Relaxed structures: K(110) on HfC(110) (rock salt structure)

The metal film is strained to fit the substrate, and the learned potential PET-MAD placed it. DFT then relaxed the substrate's upper half and the film's two nearest planes, with the rest of the film rigid.

The interface (45 C, 45 Hf and 28 K atoms), relaxed in r2SCAN+rVV10:
118
Lattice="0 4.6302 0 -29.4666 0 0 0 0 31.5787" pbc="T T F"
C -26.192 2.315 5.5
C -22.918 2.315 5.5
C -19.644 2.315 5.5
C -16.37 2.315 5.5
C -13.096 2.315 5.5
C -9.822 2.315 5.5
C -6.548 2.315 5.5
C -3.274 2.315 5.5
C 0 2.315 5.5
Hf -26.193 0.001 5.58
Hf -22.919 0.001 5.58
Hf -19.645 0.001 5.58
Hf -16.371 0.001 5.58
Hf -13.097 0.001 5.58
Hf -9.822 0.001 5.58
Hf -6.548 0.001 5.58
Hf -3.274 0.001 5.58
Hf 0 0.001 5.58
C -27.83 0.001 7.022
C -24.556 0.001 7.022
C -21.282 0.001 7.022
C -18.008 0.001 7.022
C -14.734 0.001 7.022
C -11.46 0.001 7.022
C -8.186 0.001 7.022
C -4.912 0.001 7.022
C -1.637 0.001 7.022
Hf -27.829 2.316 7.056
Hf -24.555 2.316 7.056
Hf -21.281 2.316 7.056
Hf -18.007 2.316 7.056
Hf -14.733 2.316 7.056
Hf -11.459 2.316 7.056
Hf -8.185 2.316 7.056
Hf -4.911 2.316 7.056
Hf -1.637 2.316 7.056
Hf -26.193 0 8.716
Hf -22.919 0 8.716
Hf -19.644 0 8.716
Hf -16.37 0 8.716
Hf -13.096 0 8.716
Hf -9.822 0 8.716
Hf -6.548 0 8.716
Hf -3.274 0 8.716
Hf 0 0 8.716
C -26.193 2.315 8.716
C -22.919 2.315 8.716
C -19.644 2.315 8.716
C -16.37 2.315 8.716
C -13.096 2.315 8.716
C -9.822 2.315 8.716
C -6.548 2.315 8.716
C -3.274 2.315 8.716
C 0 2.315 8.716
C -27.827 0.001 10.389
C -24.555 0 10.391
C -21.28 0.001 10.409
C -18.006 0.001 10.391
C -14.734 0.001 10.389
C -11.461 0 10.388
C -8.188 0 10.404
C -4.906 0.001 10.404
C -1.634 0.001 10.388
Hf -27.827 2.316 10.359
Hf -24.554 2.315 10.364
Hf -21.28 2.316 10.379
Hf -18.006 2.316 10.363
Hf -14.733 2.316 10.358
Hf -11.46 2.315 10.361
Hf -8.187 2.315 10.376
Hf -4.907 2.316 10.376
Hf -1.634 2.316 10.36
Hf -29.46 0.002 11.823
Hf -26.195 0 11.828
Hf -16.364 0.002 11.826
Hf -6.547 0.001 11.847
Hf -3.257 0.002 11.85
Hf -13.101 4.629 11.825
Hf -9.838 4.629 11.85
Hf -22.928 0 11.851
Hf -19.631 0.001 11.852
C -29.453 2.316 11.948
C -26.198 2.314 11.957
C -22.93 2.315 12.007
C -19.627 2.315 12.007
C -16.359 2.317 11.954
C -13.106 2.312 11.951
C -9.845 2.313 12.001
C -6.546 2.316 12.009
C -3.248 2.317 12.001
K -24.901 2.305 14.441
K -21.275 2.312 14.418
K -17.636 2.326 14.441
K -11.884 2.291 14.45
K -8.281 2.307 14.412
K -4.814 2.327 14.414
K -1.214 2.328 14.444
K -19.158 0.085 18.433
K -6.585 0.157 18.425
K -2.343 0.299 18.418
K -14.957 1.947 18.374
K -27.65 2.432 18.395
K -23.469 4.425 18.44
K -10.783 4.023 18.463
K -12.891 0.276 22.3
K -25.519 0.937 22.3
K -8.681 1.598 22.3
K -21.31 2.26 22.3
K -4.472 2.921 22.3
K -17.1 3.583 22.3
K -0.262 4.244 22.3
K -19.205 0.606 26.049
K -2.367 1.268 26.049
K -14.995 1.929 26.049
K -27.624 2.591 26.049
K -10.786 3.252 26.049
K -23.415 3.914 26.049
K -6.576 4.575 26.049

The strained film alone (28 K atoms), relaxed in r2SCAN+rVV10:
28
Lattice="0 4.6302 0 -29.4666 0 0 0 0 31.5787" pbc="T T F"
K -0.16 2.683 14.62
K -13.005 1.032 14.68
K -25.555 1.132 14.787
K -16.944 3.731 14.827
K -8.665 1.771 14.859
K -21.167 2.083 14.938
K -4.476 3.387 14.907
K -2.242 0.764 18.405
K -10.869 3.619 18.411
K -23.439 4.138 18.466
K -19.161 0.313 18.568
K -6.603 0.256 18.574
K -15.012 1.898 18.57
K -27.605 2.721 18.573
K -12.891 0.276 22.3
K -25.519 0.937 22.3
K -8.681 1.598 22.3
K -21.31 2.26 22.3
K -4.472 2.921 22.3
K -17.1 3.583 22.3
K -0.262 4.244 22.3
K -19.205 0.606 26.049
K -2.367 1.268 26.049
K -14.995 1.929 26.049
K -27.624 2.591 26.049
K -10.786 3.252 26.049
K -23.415 3.914 26.049
K -6.576 4.575 26.049

The substrate's slab alone (45 C and 45 Hf atoms), relaxed in r2SCAN+rVV10:
90
Lattice="0 4.6302 0 -29.4666 0 0 0 0 31.5787" pbc="T T F"
C -26.192 2.315 5.5
C -22.918 2.315 5.5
C -19.644 2.315 5.5
C -16.37 2.315 5.5
C -13.096 2.315 5.5
C -9.822 2.315 5.5
C -6.548 2.315 5.5
C -3.274 2.315 5.5
C 0 2.315 5.5
Hf -26.193 0.001 5.58
Hf -22.919 0.001 5.58
Hf -19.645 0.001 5.58
Hf -16.371 0.001 5.58
Hf -13.097 0.001 5.58
Hf -9.822 0.001 5.58
Hf -6.548 0.001 5.58
Hf -3.274 0.001 5.58
Hf 0 0.001 5.58
C -27.83 0.001 7.022
C -24.556 0.001 7.022
C -21.282 0.001 7.022
C -18.008 0.001 7.022
C -14.734 0.001 7.022
C -11.46 0.001 7.022
C -8.186 0.001 7.022
C -4.912 0.001 7.022
C -1.637 0.001 7.022
Hf -27.829 2.316 7.056
Hf -24.555 2.316 7.056
Hf -21.281 2.316 7.056
Hf -18.007 2.316 7.056
Hf -14.733 2.316 7.056
Hf -11.459 2.316 7.056
Hf -8.185 2.316 7.056
Hf -4.911 2.316 7.056
Hf -1.637 2.316 7.056
Hf -26.193 0 8.716
Hf -22.919 0 8.716
Hf -19.644 0 8.716
Hf -16.37 0 8.716
Hf -13.096 0 8.716
Hf -9.822 0 8.716
Hf -6.548 0 8.716
Hf -3.274 0 8.716
Hf 0 0 8.716
C -26.193 2.315 8.716
C -22.919 2.315 8.716
C -19.644 2.315 8.716
C -16.37 2.315 8.716
C -13.096 2.315 8.716
C -9.822 2.315 8.716
C -6.548 2.315 8.716
C -3.274 2.315 8.716
C 0 2.315 8.716
C -27.83 0.001 10.41
C -24.556 0.001 10.41
C -21.281 0.001 10.41
C -18.007 0.001 10.41
C -14.733 0.001 10.41
C -11.459 0.001 10.41
C -8.185 0.001 10.41
C -4.911 0.001 10.41
C -1.637 0.001 10.41
Hf -27.83 2.316 10.376
Hf -24.556 2.316 10.376
Hf -21.282 2.316 10.376
Hf -18.008 2.316 10.376
Hf -14.734 2.316 10.376
Hf -11.46 2.316 10.376
Hf -8.186 2.316 10.376
Hf -4.912 2.316 10.376
Hf -1.637 2.316 10.376
Hf -26.193 0.001 11.852
Hf -22.919 0.001 11.852
Hf -19.644 0.001 11.852
Hf -16.37 0.001 11.852
Hf -13.096 0.001 11.852
Hf -9.822 0.001 11.852
Hf -6.548 0.001 11.852
Hf -3.274 0.001 11.852
Hf 0 0.001 11.852
C -26.192 2.315 11.931
C -22.918 2.315 11.931
C -19.644 2.315 11.931
C -16.37 2.315 11.931
C -13.096 2.315 11.931
C -9.822 2.315 11.931
C -6.548 2.315 11.931
C -3.274 2.315 11.931
C 0 2.315 11.931

The strained film alone (28 K atoms), relaxed in r2SCAN+rVV10:
28
Lattice="0 4.6302 0 -29.4666 0 0 0 0 31.5787" pbc="T T F"
K -12.82 0.202 14.126
K -25.449 0.863 14.126
K -8.611 1.525 14.126
K -21.239 2.186 14.126
K -4.401 2.848 14.126
K -17.03 3.509 14.126
K -0.191 4.171 14.126
K -19.134 0.533 17.875
K -2.296 1.194 17.875
K -14.925 1.856 17.875
K -27.553 2.517 17.875
K -10.715 3.179 17.875
K -23.344 3.84 17.875
K -6.506 4.502 17.875
K -12.82 0.202 21.623
K -25.449 0.863 21.623
K -8.611 1.525 21.623
K -21.239 2.186 21.623
K -4.401 2.848 21.623
K -17.03 3.509 21.623
K -0.191 4.171 21.623
K -19.134 0.533 25.372
K -2.296 1.194 25.372
K -14.925 1.856 25.372
K -27.553 2.517 25.372
K -10.715 3.179 25.372
K -23.344 3.84 25.372
K -6.506 4.502 25.372
